Relaxed crystal structures

ScAlP (I4/mmm), relaxed in r2SCAN+rVV10:
{"group": "I4/mmm", "cell": {"a": 3.647, "c": 18.653}, "sites": [["Sc", "4e", 0, 0, 0.1183], ["Al", "4e", 0, 0, 0.2764], ["P", "4e", 0, 0, 0.4037]]}

ScAlP (P4/nmm), relaxed in r2SCAN+rVV10:
{"group": "P4/nmm", "origin": 2, "cell": {"a": 3.732, "c": 7.395}, "sites": [["Al", "2a", 0.75, 0.25, 0], ["Sc", "2c", 0.25, 0.25, 0.334], ["P", "2c", 0.25, 0.25, 0.6883]]}

ScAlP (Pnma), relaxed in r2SCAN+rVV10:
{"group": "Pnma", "cell": {"a": 7.209, "b": 3.54, "c": 7.799}, "sites": [["Sc", "4c", 0.0539, 0.25, 0.677], ["Al", "4c", 0.1362, 0.25, 0.041], ["P", "4c", 0.7155, 0.25, 0.1516]]}

ScAlP (P3m1), relaxed in r2SCAN+rVV10:
{"group": "P3m1", "cell": {"a": 3.71, "c": 10.613}, "sites": [["Sc", "1a", 0, 0, 0], ["P", "1b", "1/3", "2/3", 0.1321], ["Sc", "1c", "2/3", "1/3", 0.29], ["P", "1a", 0, 0, 0.4223], ["Al", "1a", 0, 0, 0.635], ["Al", "1c", "2/3", "1/3", 0.7921]]}

ScAlP (P4/nmm), relaxed in r2SCAN+rVV10:
{"group": "P4/nmm", "origin": 2, "cell": {"a": 3.799, "c": 96.833}, "sites": [["Al", "2c", 0.25, 0.25, 0], ["Al", "4f", 0.75, 0.25, 0.0217], ["Al", "2c", 0.25, 0.25, 0.0435], ["Al", "2c", 0.25, 0.25, 0.9567], ["Al", "4f", 0.75, 0.25, 0.065], ["Al", "2c", 0.25, 0.25, 0.0872], ["Al", "2c", 0.25, 0.25, 0.9136], ["Al", "4f", 0.75, 0.25, 0.1085], ["Al", "2c", 0.25, 0.25, 0.134], ["Al", "2c", 0.25, 0.25, 0.8716], ["P", "2c", 0.25, 0.25, 0.1588], ["Sc", "2c", 0.25, 0.25, 0.1866], ["P", "2c", 0.25, 0.25, 0.2135], ["Sc", "2c", 0.25, 0.25, 0.2409], ["P", "2c", 0.25, 0.25, 0.2681], ["Sc", "2c", 0.25, 0.25, 0.2954], ["P", "2c", 0.25, 0.25, 0.3227], ["Sc", "2c", 0.25, 0.25, 0.35], ["P", "2c", 0.25, 0.25, 0.3772], ["Sc", "2c", 0.25, 0.25, 0.4045], ["P", "2c", 0.25, 0.25, 0.4318], ["Sc", "2c", 0.25, 0.25, 0.4591], ["P", "2c", 0.25, 0.25, 0.4864], ["Sc", "2c", 0.25, 0.25, 0.5136], ["P", "2c", 0.25, 0.25, 0.5409], ["Sc", "2c", 0.25, 0.25, 0.5682], ["P", "2c", 0.25, 0.25, 0.5955], ["Sc", "2c", 0.25, 0.25, 0.6228], ["P", "2c", 0.25, 0.25, 0.65], ["Sc", "2c", 0.25, 0.25, 0.6773], ["P", "2c", 0.25, 0.25, 0.7046], ["Sc", "2c", 0.25, 0.25, 0.7319], ["P", "2c", 0.25, 0.25, 0.7592], ["Sc", "2c", 0.25, 0.25, 0.7863], ["P", "2c", 0.25, 0.25, 0.8137], ["Sc", "2c", 0.25, 0.25, 0.8403]]}

ScAlP (P4/nmm), relaxed in r2SCAN+rVV10:
{"group": "P4/nmm", "origin": 2, "cell": {"a": 3.802, "c": 95.68}, "sites": [["Al", "2a", 0.75, 0.25, 0], ["Al", "2c", 0.25, 0.25, 0.0219], ["Al", "2c", 0.25, 0.25, 0.9783], ["Al", "4f", 0.75, 0.25, 0.0436], ["Al", "2c", 0.25, 0.25, 0.0656], ["Al", "2c", 0.25, 0.25, 0.9349], ["Al", "4f", 0.75, 0.25, 0.0872], ["Al", "2c", 0.25, 0.25, 0.1097], ["Al", "2c", 0.25, 0.25, 0.8914], ["Al", "4f", 0.75, 0.25, 0.1308], ["P", "2c", 0.25, 0.25, 0.1541], ["Sc", "2c", 0.25, 0.25, 0.1827], ["P", "2c", 0.25, 0.25, 0.2101], ["Sc", "2c", 0.25, 0.25, 0.2378], ["P", "2c", 0.25, 0.25, 0.2654], ["Sc", "2c", 0.25, 0.25, 0.293], ["P", "2c", 0.25, 0.25, 0.3206], ["Sc", "2c", 0.25, 0.25, 0.3482], ["P", "2c", 0.25, 0.25, 0.3758], ["Sc", "2c", 0.25, 0.25, 0.4034], ["P", "2c", 0.25, 0.25, 0.431], ["Sc", "2c", 0.25, 0.25, 0.4586], ["P", "2c", 0.25, 0.25, 0.4862], ["Sc", "2c", 0.25, 0.25, 0.5138], ["P", "2c", 0.25, 0.25, 0.5414], ["Sc", "2c", 0.25, 0.25, 0.569], ["P", "2c", 0.25, 0.25, 0.5966], ["Sc", "2c", 0.25, 0.25, 0.6242], ["P", "2c", 0.25, 0.25, 0.6518], ["Sc", "2c", 0.25, 0.25, 0.6794], ["P", "2c", 0.25, 0.25, 0.707], ["Sc", "2c", 0.25, 0.25, 0.7346], ["P", "2c", 0.25, 0.25, 0.7622], ["Sc", "2c", 0.25, 0.25, 0.7897], ["P", "2c", 0.25, 0.25, 0.8172], ["Sc", "2c", 0.25, 0.25, 0.8438]]}

ScAlP (Cmme), relaxed in r2SCAN+rVV10:
{"group": "Cmme", "cell": {"a": 5.383, "b": 5.371, "c": 96.081}, "sites": [["Al", "4c", 0, 0, 0], ["Al", "8n", 0.2501, 0.25, 0.0218], ["Al", "8m", 0, -0.0002, 0.0436], ["Al", "8n", 0.2503, 0.25, 0.0653], ["Al", "8m", 0, -0.0004, 0.0871], ["Al", "8n", 0.2501, 0.25, 0.109], ["Al", "8m", 0, -0.0003, 0.1305], ["P", "4g", 0, 0.25, 0.1549], ["Sc", "4g", 0, 0.25, 0.1841], ["P", "4g", 0, 0.25, 0.2113], ["Sc", "4g", 0, 0.25, 0.2389], ["P", "4g", 0, 0.25, 0.2664], ["Sc", "4g", 0, 0.25, 0.2938], ["P", "4g", 0, 0.25, 0.3214], ["Sc", "4g", 0, 0.25, 0.3488], ["P", "4g", 0, 0.25, 0.3763], ["Sc", "4g", 0, 0.25, 0.4038], ["P", "4g", 0, 0.25, 0.4313], ["Sc", "4g", 0, 0.25, 0.4588], ["P", "4g", 0, 0.25, 0.4863], ["Sc", "4g", 0, 0.25, 0.5137], ["P", "4g", 0, 0.25, 0.5412], ["Sc", "4g", 0, 0.25, 0.5687], ["P", "4g", 0, 0.25, 0.5962], ["Sc", "4g", 0, 0.25, 0.6237], ["P", "4g", 0, 0.25, 0.6512], ["Sc", "4g", 0, 0.25, 0.6787], ["P", "4g", 0, 0.25, 0.7061], ["Sc", "4g", 0, 0.25, 0.7336], ["P", "4g", 0, 0.25, 0.7611], ["Sc", "4g", 0, 0.25, 0.7883], ["P", "4g", 0, 0.25, 0.8158], ["Sc", "4g", 0, 0.25, 0.842]]}

ScAlP (Immm), relaxed in r2SCAN+rVV10:
{"group": "Immm", "cell": {"a": 3.795, "b": 5.383, "c": 136.849}, "sites": [["Al", "2a", 0, 0, 0], ["Al", "2d", 0.5, 0, 0.5], ["Al", "8l", 0, 0.2493, 0.4891], ["Al", "4i", 0, 0, 0.0216], ["Al", "4j", 0.5, 0, 0.4782], ["Al", "8l", 0, 0.2514, 0.4674], ["Al", "4i", 0, 0, 0.0436], ["Al", "4j", 0.5, 0, 0.457], ["Al", "8l", 0, 0.2425, 0.4456], ["Al", "4i", 0, 0, 0.0638], ["Al", "4j", 0.5, 0, 0.4316], ["P", "4i", 0, 0, 0.0935], ["P", "4i", 0, 0, 0.1208], ["P", "4i", 0, 0, 0.148], ["P", "4i", 0, 0, 0.1752], ["P", "4i", 0, 0, 0.2024], ["P", "4i", 0, 0, 0.2296], ["P", "4i", 0, 0, 0.2568], ["P", "4i", 0, 0, 0.284], ["P", "4i", 0, 0, 0.3112], ["P", "4i", 0, 0, 0.3384], ["P", "4i", 0, 0, 0.3656], ["P", "4i", 0, 0, 0.3928], ["P", "4i", 0, 0, 0.4203], ["Sc", "4j", 0.5, 0, 0.0806], ["Sc", "4j", 0.5, 0, 0.1075], ["Sc", "4j", 0.5, 0, 0.1345], ["Sc", "4j", 0.5, 0, 0.1616], ["Sc", "4j", 0.5, 0, 0.1888], ["Sc", "4j", 0.5, 0, 0.216], ["Sc", "4j", 0.5, 0, 0.2432], ["Sc", "4j", 0.5, 0, 0.2704], ["Sc", "4j", 0.5, 0, 0.2976], ["Sc", "4j", 0.5, 0, 0.3248], ["Sc", "4j", 0.5, 0, 0.3519], ["Sc", "4j", 0.5, 0, 0.379], ["Sc", "4j", 0.5, 0, 0.406]]}

ScAlP (Cmcm), relaxed in r2SCAN+rVV10:
{"group": "Cmcm", "cell": {"a": 3.758, "b": 9.682, "c": 5.391}, "sites": [["Sc", "4c", 0, 0.3175, 0.25], ["Al", "4a", 0, 0, 0], ["P", "4c", 0, 0.6206, 0.25]]}

ScAlP (P21/c), relaxed in r2SCAN+rVV10:
{"group": "P2_1/c", "cell": {"a": 31.344, "b": 5.264, "c": 5.274, "beta": 93.51}, "sites": [["Sc", "4e", 0.0423, 0.0001, 0.2654], ["Sc", "4e", 0.1269, 0.5002, 0.2965], ["Sc", "4e", 0.2113, 0.0022, 0.3271], ["Sc", "4e", 0.295, 0.0003, 0.8641], ["Al", "4e", 0.3713, 0.1088, 0.3073], ["Al", "4e", 0.3988, 0.6125, 0.3579], ["Al", "4e", 0.4495, 0.1669, 0.5498], ["Al", "4e", 0.4745, 0.6611, 0.6567], ["P", "4e", 0.0425, 0.4999, 0.2655], ["P", "4e", 0.1275, 0.0001, 0.2967], ["P", "4e", 0.2125, 0.5014, 0.3279], ["P", "4e", 0.2982, 0.5011, 0.8656]]}
